Relaxed structures: P-3m1 La2O3(0001) on R-3m TlErS2(0001)

2 cells of La2O3(0001) on 2 of TlErS2(0001), with [11-20] along [11-20]; the film is strained by +0.5% and +0.5% in the plane and −0.5% along its normal. The learned potential PET-MAD placed the film on the substrate, for up to three pairs of terminations. DFT then relaxed up to 6 Å on each side of the interface, with the rest of the substrate held and the rest of the film rigid, and the same atoms of each slab alone.

The interface (6 Er, 12 La, 18 O, 12 S and 6 Tl atoms), relaxed in r2SCAN+rVV10:
54
Lattice="-1.9727 3.4168 0 -5.9181 -3.4168 0 0 0 53.76" pbc="T T F"
Tl -4.038 -0.051 6.665
S -2.01 -1.156 8.527
S -5.894 -1.118 8.593
Er -1.96 1.149 10.033
Er -3.962 -2.284 10.11
S -3.915 0.024 11.6
S -0.033 -0.014 11.579
Tl -5.918 -1.139 13.831
Tl -1.973 -1.139 13.831
S -3.945 -2.278 16.087
S -1.973 1.139 16.087
Er -3.945 0 17.566
Er 0 0 17.566
S -5.918 -1.139 19.044
S -1.973 -1.139 19.044
Tl -3.945 -2.278 21.301
Tl -1.973 1.139 21.301
S -7.865 0.013 23.559
S -3.96 -0.01 23.554
Er -3.925 2.288 25.02
Er -5.927 -1.147 25.051
S -1.976 1.135 26.492
S -5.894 1.15 26.526
Tl -3.868 0.041 28.357
O -5.774 -1.068 30.819
O -3.798 2.353 30.781
La -5.775 1.209 31.409
La -1.821 1.217 31.356
O -7.744 0.071 32.877
O -3.797 0.076 32.869
La -5.773 -1.067 34.342
La -3.792 2.353 34.339
O -5.769 1.213 34.986
O -1.825 1.212 34.995
O -5.769 -1.065 36.774
O -3.797 2.352 36.774
La -5.768 1.213 37.423
La -1.823 1.213 37.423
O -7.742 0.073 38.906
O -3.796 0.073 38.906
La -5.767 -1.064 40.387
La -3.794 2.353 40.387
O -5.766 1.214 41.039
O -1.821 1.214 41.039
O -5.766 -1.063 42.804
O -3.794 2.354 42.804
La -5.77 1.212 43.468
La -1.824 1.212 43.468
O -7.737 0.082 44.95
O -3.792 0.082 44.95
La -5.768 -1.063 46.474
La -3.795 2.354 46.474
O -5.765 1.216 47.092
O -1.819 1.216 47.092

The strained slab of P-3m1 La2O3(0001) alone (12 La and 18 O atoms), relaxed in r2SCAN+rVV10:
30
Lattice="-1.9727 3.4168 0 -5.9181 -3.4168 0 0 0 30.24" pbc="T T F"
O -5.758 -1.064 6.984
O -3.785 2.353 6.984
La -5.758 1.213 7.58
La -1.813 1.213 7.58
O -7.731 0.075 9.077
O -3.786 0.075 9.077
La -5.759 -1.064 10.551
La -3.787 2.353 10.551
O -5.759 1.214 11.201
O -1.814 1.214 11.201
O -5.76 -1.063 12.987
O -3.787 2.353 12.987
La -5.758 1.215 13.636
La -1.813 1.215 13.636
O -7.732 0.075 15.119
O -3.787 0.075 15.119
La -5.758 -1.063 16.6
La -3.785 2.354 16.6
O -5.756 1.215 17.252
O -1.811 1.215 17.252
O -5.757 -1.061 19.016
O -3.784 2.356 19.016
La -5.76 1.214 19.681
La -1.815 1.214 19.681
O -7.728 0.084 21.163
O -3.782 0.084 21.163
La -5.758 -1.061 22.687
La -3.785 2.355 22.687
O -5.755 1.218 23.304
O -1.81 1.218 23.304
